Relaxed structures from a DFT study of interstitial H in amorphous In-Zn oxide (In:Zn = 2:1)

They can include metastable forms and reference structures, such as a clean host or a free molecule. Learned potentials proposed many of the starting structures, and made any amorphous part.

A periodic cell (HIn48O96Zn24, charge +1), relaxed in HSE06:
169
Lattice="13.0532 0 0 0 13.0532 0 0 0 13.0532" pbc="T T T"
O 9.862 8.896 0.229
Zn 4.573 4.547 0.308
O 0.17 7.784 0.305
O 6.67 3.715 0.408
In 0.943 12.211 0.361
O 5.172 6.365 0.503
Zn 10.237 10.828 0.466
O 4.763 11.397 0.51
O 5.304 0.976 0.674
Zn 6.589 10.574 0.683
In 11.071 0.733 0.841
O 9.233 12.736 0.803
O 11.982 11.826 0.864
O 12.587 4.91 1.037
In 7.446 5.506 0.999
Zn 3.451 7.186 0.989
O 2.61 5.471 1.079
O 2.491 0.526 1.172
O 9.459 4.647 1.207
O 12.964 1.514 1.254
O 3.287 9 1.421
O 7.947 7.433 1.627
O 3.999 3.189 1.695
Zn 5.905 2.524 1.783
In 4.278 12.797 1.97
Zn 7.932 0.028 2.145
In 0.054 6.937 2.151
In 12.432 3.258 2.319
Zn 9.701 8.416 2.276
O 10.587 2.062 2.405
Zn 8.899 3.057 2.354
O 7.06 11.236 2.374
O 1.185 11.523 2.38
O 10.24 10.38 2.52
O 11.097 7.139 2.676
In 1.058 0.694 2.84
O 7.432 1.834 2.757
In 12.242 10.822 2.849
In 2.69 4.352 2.931
Zn 10.272 5.466 2.877
O 6.489 5.415 3.007
O 0.451 8.918 3.031
In 2.456 9.944 3.04
In 6.695 7.502 3.293
O 1.183 2.867 3.422
O 1.267 5.888 3.494
O 3.995 11.492 3.514
O 11.698 4.407 3.844
Zn 5.682 10.527 3.823
O 12.266 12.965 3.766
O 9.046 4.305 3.893
O 8.377 8.78 3.855
In 8.697 10.869 3.914
O 8.949 12.942 3.922
Zn 10.609 0.924 4.092
O 5.306 1.005 4.346
O 5.282 8.668 4.267
O 2.207 0.56 4.49
In 7.327 0.831 4.921
O 3.507 4.003 4.9
In 7.327 4.817 4.859
O 12.04 10.334 4.958
O 6.829 11.542 4.975
In 0.039 5.342 5.096
In 0.382 8.767 5.139
O 2.278 9.594 5.066
Zn 4.855 2.675 5.335
Zn 10.289 3.718 5.307
O 7.061 6.822 5.348
In 3.913 12.855 5.32
Zn 12.755 12.211 5.449
In 1.787 2.326 5.503
O 10.026 1.839 5.715
In 8.59 8.201 5.828
O 6.743 3.01 5.86
O 9.116 10.39 6.048
O 0.459 7.053 6.163
In 5.338 7.855 6.282
O 1.228 4.159 6.399
O 11.598 4.683 6.438
O 3.562 1.642 6.562
O 8.793 4.868 6.611
O 10.387 7.826 6.625
O 1.174 11.9 6.644
O 0.124 1.712 6.694
O 4.5 11.46 6.685
In 11.017 10.046 6.823
O 7.818 0.136 6.928
In 3.05 5.043 6.858
In 7.257 11.011 6.881
In 2.667 10.357 6.956
O 11.431 12.302 7.049
O 4.919 5.932 7.075
H 0.408 10.575 7.124
O 7.051 8.835 7.193
O 0.139 9.626 7.308
In 9.898 0.583 7.39
O 3.891 8.735 7.513
In 10.385 5.92 7.614
In 12.603 3.392 7.746
In 7.793 3.509 7.707
In 0.236 0.117 8.039
Zn 0.667 7.261 8.108
O 2.284 6.198 8.45
O 8.873 2.032 8.643
O 3.586 3.79 8.605
In 3.578 1.757 8.656
Zn 5.198 5.056 8.846
In 4.692 11.655 8.806
O 5.242 0.616 8.916
O 11.966 6.764 8.881
Zn 7.543 7.964 8.927
O 10.883 9.806 8.856
O 2.725 11.236 8.896
O 6.772 11.311 8.886
In 7.333 0.47 9.029
O 10.938 4.178 8.953
O 9.02 6.681 9.151
O 1.731 1.075 9.306
O 6.587 3.878 9.295
In 3.514 7.808 9.329
O 11.887 1.387 9.411
Zn 12.934 9.817 9.426
O 9.261 12.649 9.441
O 0.654 3.859 9.452
O 1.482 8.537 9.528
O 0.031 11.739 9.615
O 5.789 8.202 9.848
Zn 9.535 10.78 9.84
In 10.539 8.027 9.929
In 2.503 4.759 10.186
In 10.243 2.683 10.298
In 12.256 5.271 10.35
O 4.28 5.996 10.308
O 8.538 9.151 10.26
In 1.991 12.309 10.523
In 6.638 10.016 10.707
In 11.636 12.72 10.746
Zn 8.859 5.631 10.846
In 0.41 2.263 10.856
O 4.757 10.987 10.851
O 12.196 8.778 11.022
O 7.055 1.067 11.106
O 8.727 3.76 11.204
O 1.051 5.916 11.281
O 3.529 0.503 11.385
In 6.7 3.188 11.378
In 1.124 8.036 11.538
O 11.82 3.574 11.589
O 10.723 6.306 11.581
O 10.277 11.404 11.582
O 0.386 0.337 11.736
O 4.618 3.398 11.734
In 5.508 7.132 11.672
O 3.324 8.144 11.695
O 10.442 1.147 11.848
In 8.739 12.939 11.815
O 1.888 3.298 11.949
In 5.4 12.81 11.935
O 7.528 6.435 12.005
O 1.832 10.883 12.108
O 7.189 11.586 12.068
O 6.351 9.008 12.586
In 3.665 9.992 12.564
Zn 11.427 7.989 12.696
Zn 8.16 8.158 12.801
In 3.374 2.03 12.856
Zn 10.878 4.716 12.952
Zn 1.139 4.864 12.979

A periodic cell (HIn48O96Zn24, charge +1), relaxed in r2SCAN:
169
Lattice="13.0532 0 0 0 13.0532 0 0 0 13.0532" pbc="T T T"
O 9.859 8.902 0.229
Zn 4.543 4.535 0.304
O 0.173 7.867 0.327
O 6.686 3.689 0.429
In 0.914 12.184 0.359
O 5.217 6.326 0.517
Zn 10.227 10.83 0.472
O 4.724 11.439 0.561
O 5.271 0.989 0.708
Zn 6.545 10.578 0.744
In 11.063 0.75 0.815
O 9.227 12.732 0.842
Zn 3.441 7.146 0.887
O 11.961 11.825 0.881
O 12.559 4.97 1.006
O 2.639 5.425 1.016
In 7.408 5.522 1.004
O 2.457 0.51 1.127
O 12.944 1.576 1.195
O 9.446 4.673 1.216
O 3.367 8.943 1.388
O 7.923 7.463 1.63
O 4 3.168 1.718
Zn 5.897 2.528 1.807
In 0.032 6.913 2.133
In 4.241 12.872 2.107
Zn 7.916 0.032 2.179
Zn 8.859 3.063 2.343
In 12.37 3.303 2.284
Zn 9.673 8.415 2.279
O 10.55 2.069 2.401
O 7.047 11.25 2.418
O 1.177 11.512 2.392
O 10.238 10.367 2.527
O 11.08 7.167 2.712
In 1.026 0.756 2.798
O 7.403 1.829 2.789
In 2.697 4.336 2.928
Zn 10.209 5.51 2.896
In 2.465 9.907 2.911
In 12.24 10.821 2.851
O 6.44 5.427 3.017
O 0.503 8.868 3.055
In 6.662 7.525 3.313
O 1.099 2.918 3.422
O 1.281 5.856 3.449
O 3.944 11.412 3.533
O 12.274 12.994 3.748
O 11.642 4.448 3.822
O 9.002 4.302 3.886
O 8.37 8.775 3.874
Zn 5.648 10.547 3.913
In 8.713 10.863 3.941
O 8.962 12.951 3.948
Zn 10.608 0.953 4.099
O 2.473 0.743 4.21
O 5.217 8.675 4.295
O 5.26 0.847 4.416
O 3.502 3.938 4.92
In 7.269 4.805 4.867
In 7.289 0.76 4.965
O 2.149 9.862 5.047
O 12.118 10.349 4.957
O 6.873 11.487 5.033
In 0.065 5.256 5.068
H 1.775 10.773 5.136
In 0.315 8.669 5.158
Zn 4.815 2.549 5.345
Zn 10.263 3.734 5.299
O 7.055 6.832 5.371
Zn 12.772 12.259 5.44
In 1.833 2.319 5.467
In 3.725 12.719 5.453
O 10.133 1.851 5.758
In 8.651 8.173 5.845
O 6.709 2.966 5.867
O 0.717 6.939 6.087
O 9.22 10.355 6.073
In 5.336 7.893 6.315
O 1.469 12.048 6.333
O 1.223 4.103 6.429
O 11.621 4.631 6.434
O 10.506 7.788 6.55
O 0.171 1.631 6.634
O 3.516 1.554 6.618
O 8.798 4.859 6.588
O 4.428 11.258 6.708
In 11.163 10.055 6.847
O 7.917 0.109 6.949
In 2.991 5.089 6.876
In 7.382 10.989 6.939
O 11.573 12.271 7.046
O 4.887 5.955 7.1
O 7.09 8.83 7.221
O 0.309 9.395 7.326
In 2.367 10.22 7.274
In 10.032 0.601 7.443
O 3.785 8.682 7.506
In 10.422 5.903 7.602
In 7.791 3.494 7.694
In 12.587 3.291 7.754
In 0.457 0.033 7.956
Zn 0.666 7.392 8.049
O 2.217 6.225 8.507
O 3.582 3.795 8.603
In 3.592 1.748 8.728
O 8.88 2.04 8.666
In 4.71 11.656 8.745
Zn 5.203 5.026 8.825
O 2.669 11.555 8.847
O 5.292 0.619 8.857
O 12.004 6.804 8.858
Zn 7.546 7.942 8.943
O 10.905 9.808 8.863
O 6.829 11.327 8.935
In 7.383 0.473 9.03
O 10.924 4.219 8.958
O 9.029 6.683 9.125
O 1.687 1.142 9.344
O 11.832 1.448 9.303
O 6.602 3.878 9.308
In 3.545 7.748 9.349
Zn 12.953 9.819 9.395
O 9.396 12.634 9.387
O 0.639 3.862 9.454
O 1.628 8.706 9.598
O 0.037 11.749 9.557
O 5.789 8.205 9.839
Zn 9.523 10.757 9.846
In 10.56 8.021 9.94
In 2.499 4.743 10.206
In 10.228 2.72 10.3
In 12.285 5.301 10.329
O 4.309 5.958 10.316
O 8.543 9.136 10.284
In 1.965 12.357 10.597
In 11.559 12.731 10.606
In 6.634 10.024 10.718
Zn 8.86 5.65 10.822
O 4.725 10.987 10.812
In 0.376 2.265 10.862
O 12.233 8.808 11.012
O 7.065 1.061 11.113
O 3.552 0.562 11.325
O 8.733 3.798 11.254
O 1.063 5.955 11.298
In 6.704 3.194 11.392
O 11.807 3.602 11.6
O 10.729 6.344 11.565
In 1.159 8.095 11.561
O 10.253 11.402 11.589
O 0.313 0.315 11.719
O 4.607 3.4 11.732
In 5.523 7.115 11.677
O 10.425 1.148 11.818
O 3.372 8.075 11.784
In 8.72 12.934 11.864
O 1.868 3.299 11.956
O 7.552 6.466 11.995
In 5.381 12.812 11.974
O 1.839 10.846 12.119
O 7.163 11.578 12.112
O 6.309 9.027 12.607
In 3.72 9.985 12.558
Zn 11.441 8.034 12.691
Zn 8.15 8.19 12.802
In 3.358 2.03 12.871
Zn 10.83 4.746 12.928
Zn 1.116 4.863 12.969

A periodic cell (HIn48O96Zn24, charge +1), relaxed in HSE06:
169
Lattice="13.0532 0 0 0 13.0532 0 0 0 13.0532" pbc="T T T"
O 9.873 8.903 0.234
Zn 4.547 4.542 0.307
O 0.178 7.827 0.319
O 6.713 3.689 0.429
In 0.896 12.224 0.364
O 5.223 6.331 0.497
Zn 10.233 10.831 0.472
O 4.741 11.413 0.518
O 5.269 0.962 0.697
Zn 6.559 10.576 0.715
In 11.047 0.746 0.818
O 9.222 12.726 0.819
Zn 3.453 7.17 0.863
O 11.956 11.835 0.889
O 12.571 4.928 1.011
O 2.644 5.436 1.029
In 7.412 5.522 1.007
O 2.451 0.524 1.135
O 12.934 1.533 1.23
O 9.447 4.664 1.211
O 3.353 8.973 1.402
O 7.936 7.451 1.642
O 3.998 3.169 1.702
Zn 5.904 2.509 1.778
In 4.218 12.81 2.011
In 0.042 6.919 2.136
Zn 7.924 0.012 2.172
In 12.388 3.278 2.291
Zn 9.699 8.409 2.283
O 10.554 2.058 2.396
Zn 8.859 3.057 2.353
O 7.055 11.223 2.409
O 1.161 11.527 2.385
O 10.247 10.368 2.546
O 11.099 7.143 2.702
In 1.032 0.741 2.821
O 7.403 1.806 2.783
In 2.696 4.331 2.92
Zn 10.237 5.477 2.881
In 2.44 9.932 2.902
In 12.231 10.849 2.87
O 6.476 5.435 3.026
O 0.499 8.885 3.062
In 6.692 7.513 3.327
O 1.122 2.9 3.413
O 1.269 5.842 3.433
O 3.953 11.441 3.503
O 11.661 4.413 3.825
O 12.274 12.979 3.771
O 9.017 4.293 3.897
O 8.391 8.761 3.886
Zn 5.647 10.54 3.885
In 8.704 10.845 3.941
O 8.95 12.926 3.952
Zn 10.597 0.938 4.093
O 2.405 0.708 4.288
O 5.252 8.663 4.295
O 5.284 0.887 4.484
O 3.5 3.961 4.91
In 7.3 4.814 4.873
In 7.29 0.73 4.961
O 2.135 9.93 5.031
O 12.102 10.346 4.977
O 6.862 11.468 5.037
In 0.059 5.269 5.051
H 1.765 10.834 5.137
In 0.332 8.708 5.159
Zn 10.271 3.721 5.311
Zn 4.831 2.595 5.377
O 7.066 6.826 5.385
In 3.772 12.765 5.439
In 1.819 2.323 5.48
Zn 12.746 12.255 5.478
O 10.131 1.834 5.757
O 6.709 3.03 5.896
In 8.64 8.178 5.854
O 0.666 6.961 6.048
O 9.212 10.356 6.079
In 5.335 7.895 6.307
O 1.226 4.123 6.401
O 11.624 4.659 6.426
O 1.404 12.054 6.414
O 3.511 1.593 6.616
O 8.811 4.856 6.611
O 10.47 7.8 6.588
O 0.166 1.667 6.671
O 4.366 11.31 6.718
O 7.895 0.107 6.944
In 3.002 5.078 6.86
In 11.149 10.05 6.854
In 7.383 10.984 6.936
O 4.863 5.983 7.114
O 11.525 12.283 7.071
O 7.08 8.83 7.212
O 0.333 9.387 7.336
In 2.366 10.262 7.265
In 9.985 0.595 7.433
O 3.779 8.703 7.476
In 10.417 5.903 7.602
In 12.598 3.338 7.735
In 7.789 3.513 7.712
In 0.394 0.064 7.988
Zn 0.655 7.389 8.019
O 2.211 6.22 8.464
O 3.572 3.799 8.603
In 3.585 1.758 8.705
O 8.866 2.036 8.653
Zn 5.187 5.033 8.84
In 4.698 11.661 8.754
O 5.271 0.621 8.869
O 10.936 4.196 8.942
O 12.002 6.779 8.854
Zn 7.553 7.954 8.942
O 10.926 9.806 8.862
O 6.797 11.323 8.906
O 2.687 11.461 8.922
In 7.362 0.469 9.026
O 9.044 6.691 9.133
O 1.707 1.127 9.339
O 6.601 3.901 9.313
In 3.541 7.743 9.294
O 11.848 1.424 9.351
O 0.636 3.861 9.44
Zn 12.984 9.822 9.404
O 9.338 12.64 9.402
O 1.64 8.661 9.627
O 0.039 11.758 9.578
O 5.781 8.2 9.838
Zn 9.551 10.765 9.845
In 10.576 8.017 9.911
In 2.474 4.765 10.17
In 10.236 2.706 10.29
In 12.268 5.285 10.323
O 4.272 5.985 10.31
O 8.542 9.157 10.254
In 1.97 12.372 10.599
In 11.588 12.742 10.648
In 6.638 10.022 10.709
In 0.385 2.274 10.848
Zn 8.865 5.65 10.832
O 4.747 10.981 10.819
O 12.239 8.775 10.998
O 7.065 1.06 11.105
O 8.736 3.783 11.216
O 1.046 5.923 11.286
O 3.558 0.547 11.353
In 6.718 3.191 11.394
O 11.81 3.591 11.58
O 10.735 6.331 11.559
In 1.155 8.037 11.555
O 10.277 11.417 11.58
O 0.327 0.34 11.724
O 4.639 3.39 11.748
In 5.523 7.127 11.669
O 10.421 1.15 11.829
O 3.356 8.069 11.844
In 8.729 12.932 11.837
O 1.884 3.291 11.934
In 5.393 12.806 11.949
O 7.546 6.455 11.997
O 1.842 10.907 12.143
O 7.175 11.585 12.085
In 3.683 9.992 12.544
O 6.349 9.018 12.586
Zn 11.444 8.018 12.676
Zn 8.161 8.17 12.815
In 3.373 2.035 12.858
Zn 10.85 4.736 12.934
Zn 1.137 4.85 12.972

A periodic cell (HIn48O96Zn24, charge +1), relaxed in r2SCAN:
169
Lattice="13.0532 0 0 0 13.0532 0 0 0 13.0532" pbc="T T T"
O 9.852 8.906 0.243
Zn 4.532 4.559 0.317
O 0.149 7.842 0.305
O 6.661 3.692 0.416
In 0.926 12.177 0.389
O 5.217 6.347 0.538
Zn 10.218 10.832 0.487
O 4.743 11.438 0.487
O 5.281 0.995 0.66
Zn 6.563 10.589 0.717
In 11.047 0.738 0.838
O 9.208 12.719 0.821
Zn 3.449 7.188 0.926
O 11.959 11.825 0.881
O 12.563 4.959 1.012
O 2.649 5.452 1.032
In 7.406 5.506 1.014
O 2.474 0.519 1.148
O 12.941 1.553 1.211
O 9.441 4.645 1.211
O 3.322 8.991 1.415
O 7.94 7.437 1.642
O 3.995 3.176 1.721
Zn 5.886 2.525 1.8
In 4.279 12.829 2.023
In 0.011 6.93 2.126
Zn 7.91 0.039 2.163
In 12.381 3.286 2.284
Zn 9.683 8.417 2.288
O 10.556 2.046 2.424
Zn 8.873 3.048 2.353
O 7.023 11.269 2.4
O 1.189 11.524 2.405
O 10.244 10.374 2.536
O 11.062 7.145 2.722
In 1.026 0.745 2.812
O 7.4 1.834 2.775
In 2.69 4.356 2.936
Zn 10.196 5.493 2.892
In 12.252 10.813 2.87
O 6.427 5.423 3.02
O 0.422 8.898 2.992
In 2.466 9.915 3.023
In 6.665 7.522 3.309
O 1.117 2.92 3.426
O 1.257 5.874 3.443
O 3.969 11.468 3.527
O 11.622 4.41 3.813
O 12.299 12.97 3.813
O 8.987 4.301 3.885
O 8.369 8.785 3.861
Zn 5.653 10.559 3.911
In 8.703 10.874 3.923
O 8.955 12.953 3.926
Zn 10.633 0.908 4.125
O 5.259 8.696 4.298
O 2.308 0.678 4.357
O 5.267 0.923 4.395
In 7.31 0.819 4.944
O 3.489 3.983 4.927
In 7.264 4.818 4.871
In 0.028 5.254 5.04
O 2.308 9.433 5.009
O 12.202 10.354 4.984
O 6.869 11.505 5.036
In 0.387 8.632 5.097
Zn 10.242 3.716 5.294
Zn 4.813 2.613 5.35
O 7.055 6.841 5.369
In 3.785 12.788 5.398
In 1.796 2.331 5.513
Zn 12.937 12.197 5.466
O 10.001 1.841 5.721
In 8.657 8.175 5.825
O 6.71 2.979 5.867
O 9.261 10.364 6.036
O 0.615 6.907 6.102
In 5.342 7.932 6.317
O 1.207 4.138 6.427
O 11.575 4.652 6.411
O 3.539 1.603 6.611
O 0.073 1.724 6.642
O 8.776 4.876 6.6
O 10.489 7.799 6.576
O 4.351 11.294 6.647
O 1.452 12.121 6.614
In 11.204 10.033 6.822
O 7.867 0.122 6.947
In 2.976 5.125 6.864
In 2.395 10.152 6.938
In 7.456 10.992 6.92
O 11.513 12.298 7.02
O 4.865 6.005 7.103
O 7.12 8.842 7.211
O 0.347 9.37 7.333
In 9.955 0.589 7.41
In 10.405 5.914 7.605
O 3.937 8.85 7.628
In 7.791 3.498 7.7
In 12.596 3.4 7.752
In 0.185 0.169 8.025
Zn 0.646 7.406 8.036
H 2.33 12.094 8.117
O 2.221 6.269 8.491
O 3.56 3.807 8.594
In 3.614 1.758 8.72
O 8.876 2.035 8.661
In 4.757 11.491 8.674
Zn 5.19 5.042 8.808
O 10.933 9.838 8.841
O 2.662 11.489 8.823
O 5.23 0.5 8.875
O 12 6.793 8.866
Zn 7.564 7.945 8.932
O 6.854 11.284 8.907
In 7.334 0.471 9.025
O 10.932 4.21 8.962
O 9.037 6.681 9.137
O 1.7 1.106 9.309
O 6.524 3.804 9.27
O 11.854 1.405 9.381
In 3.543 7.78 9.362
Zn 13.008 9.832 9.366
O 9.329 12.646 9.412
O 0.648 3.869 9.472
O 0.05 11.763 9.6
O 1.641 8.716 9.654
Zn 9.539 10.774 9.817
In 10.569 8.048 9.915
O 5.824 8.187 9.856
In 2.511 4.753 10.215
In 10.218 2.709 10.303
O 4.309 5.973 10.306
O 8.572 9.144 10.261
In 12.278 5.308 10.352
In 1.949 12.401 10.613
In 6.651 10.003 10.718
In 11.588 12.704 10.711
Zn 8.877 5.663 10.845
O 4.702 10.949 10.752
In 0.372 2.281 10.883
O 12.225 8.819 11
O 7.039 1.075 11.094
O 8.7 3.798 11.203
O 3.536 0.583 11.322
O 1.068 5.945 11.304
In 6.675 3.206 11.38
O 11.792 3.598 11.601
O 10.728 6.338 11.58
In 1.148 8.08 11.568
O 10.241 11.386 11.594
O 4.578 3.433 11.726
In 5.522 7.112 11.689
O 0.332 0.339 11.761
O 10.416 1.151 11.838
O 3.383 8.062 11.812
In 8.71 12.936 11.832
In 5.368 12.813 11.899
O 1.86 3.302 11.979
O 7.551 6.454 12.01
O 1.847 10.882 12.104
O 7.149 11.587 12.069
O 6.333 9.027 12.613
In 3.694 9.974 12.565
Zn 11.424 8.049 12.67
Zn 8.153 8.172 12.823
In 3.36 2.044 12.884
Zn 10.843 4.751 12.946
Zn 1.13 4.879 12.988

A periodic cell (HIn48O96Zn24, charge +1), relaxed in HSE06:
169
Lattice="13.0532 0 0 0 13.0532 0 0 0 13.0532" pbc="T T T"
O 9.87 8.903 0.242
Zn 4.538 4.567 0.324
O 0.156 7.803 0.294
O 6.705 3.687 0.426
O 4.757 11.414 0.449
In 0.906 12.222 0.401
O 5.232 6.349 0.521
Zn 10.224 10.83 0.487
O 5.28 0.968 0.66
Zn 6.576 10.587 0.684
In 11.029 0.731 0.842
O 9.199 12.711 0.799
Zn 3.465 7.21 0.902
O 11.954 11.834 0.889
O 12.578 4.916 1.016
O 2.659 5.46 1.047
In 7.412 5.513 1.01
O 2.47 0.537 1.16
O 9.444 4.642 1.208
O 12.933 1.505 1.253
O 3.318 9.02 1.435
O 7.949 7.436 1.643
O 3.997 3.178 1.711
Zn 5.898 2.509 1.775
In 4.251 12.779 1.948
In 0.017 6.938 2.126
Zn 7.915 0.015 2.159
In 12.403 3.257 2.288
Zn 9.709 8.407 2.286
O 10.556 2.035 2.414
Zn 8.869 3.042 2.358
O 7.032 11.234 2.388
O 1.176 11.539 2.401
O 10.251 10.373 2.555
O 11.08 7.12 2.718
In 1.037 0.727 2.843
O 7.4 1.809 2.778
In 2.692 4.352 2.93
Zn 10.226 5.456 2.881
In 12.242 10.837 2.889
O 6.471 5.433 3.028
O 0.403 8.92 2.988
In 2.443 9.938 3.011
In 6.7 7.512 3.319
O 1.146 2.895 3.424
O 1.242 5.856 3.423
O 3.977 11.498 3.507
O 11.642 4.364 3.815
O 12.298 12.954 3.834
O 9.005 4.287 3.897
O 8.394 8.769 3.874
Zn 5.652 10.548 3.878
In 8.694 10.854 3.925
O 8.942 12.927 3.929
Zn 10.621 0.891 4.115
O 5.294 8.678 4.294
O 2.229 0.619 4.447
O 5.292 0.955 4.462
In 7.316 0.802 4.941
O 3.494 4.004 4.917
In 7.298 4.823 4.876
In 0.021 5.253 5.019
O 2.281 9.486 4.991
O 12.188 10.357 5.011
O 6.858 11.485 5.034
In 0.381 8.665 5.084
Zn 10.25 3.696 5.305
Zn 4.828 2.649 5.382
O 7.074 6.832 5.38
In 3.819 12.818 5.381
In 1.782 2.329 5.525
Zn 12.926 12.204 5.504
O 10.005 1.819 5.719
In 8.65 8.184 5.837
O 6.715 3.031 5.892
O 0.529 6.93 6.045
O 9.247 10.369 6.047
In 5.352 7.916 6.3
O 1.213 4.154 6.399
O 11.578 4.664 6.405
O 3.525 1.634 6.607
O 8.788 4.868 6.62
O 10.455 7.813 6.618
O 0.086 1.74 6.691
O 4.3 11.339 6.665
O 1.397 12.102 6.702
In 2.994 5.107 6.848
In 11.187 10.04 6.831
O 7.851 0.119 6.938
In 2.4 10.167 6.924
In 7.437 10.987 6.913
O 4.852 6.015 7.112
O 11.485 12.313 7.054
O 7.109 8.839 7.202
In 9.921 0.584 7.403
O 0.378 9.351 7.354
In 10.401 5.908 7.601
O 3.914 8.822 7.56
In 12.605 3.433 7.738
In 7.787 3.515 7.719
Zn 0.62 7.386 7.979
In 0.158 0.179 8.066
H 2.265 12.049 8.135
O 2.204 6.273 8.44
O 8.865 2.033 8.647
O 3.551 3.816 8.596
In 3.587 1.771 8.698
In 4.729 11.556 8.682
Zn 5.177 5.049 8.83
O 10.953 9.843 8.84
O 5.219 0.547 8.871
O 11.997 6.768 8.855
Zn 7.567 7.958 8.932
O 6.807 11.294 8.873
O 2.654 11.495 8.854
In 7.32 0.471 9.019
O 10.938 4.191 8.95
O 9.053 6.693 9.142
O 1.704 1.119 9.328
O 6.546 3.855 9.289
In 3.542 7.775 9.296
O 11.857 1.388 9.429
Zn -0.001 9.835 9.371
O 9.27 12.648 9.423
O 0.64 3.876 9.459
O 0.055 11.771 9.636
O 1.703 8.724 9.707
O 5.806 8.185 9.849
Zn 9.563 10.783 9.82
In 10.585 8.049 9.873
In 2.476 4.784 10.173
O 8.561 9.168 10.231
In 10.226 2.697 10.296
In 12.256 5.297 10.346
O 4.263 6.004 10.299
In 1.955 12.423 10.629
In 6.637 10.01 10.693
O 4.705 10.959 10.742
Zn 8.879 5.662 10.847
In 11.621 12.716 10.759
In 0.381 2.299 10.878
O 12.241 8.775 10.97
O 7.04 1.075 11.087
O 8.713 3.786 11.18
O 1.049 5.923 11.289
O 3.547 0.574 11.351
In 6.698 3.203 11.392
O 11.796 3.588 11.584
O 10.733 6.323 11.574
In 1.156 8.033 11.564
O 10.264 11.402 11.586
In 5.518 7.128 11.682
O 0.346 0.371 11.774
O 4.623 3.423 11.752
In 8.718 12.932 11.806
O 10.411 1.15 11.852
O 3.374 8.049 11.901
In 5.379 12.811 11.887
O 1.882 3.303 11.957
O 7.543 6.448 12.004
O 7.153 11.593 12.035
O 1.853 10.945 12.136
Zn 11.43 8.03 12.643
O 6.366 9.023 12.578
In 3.657 9.981 12.562
Zn 8.165 8.16 12.821
In 3.378 2.054 12.874
Zn 10.86 4.741 12.95
Zn 1.153 4.874 12.989
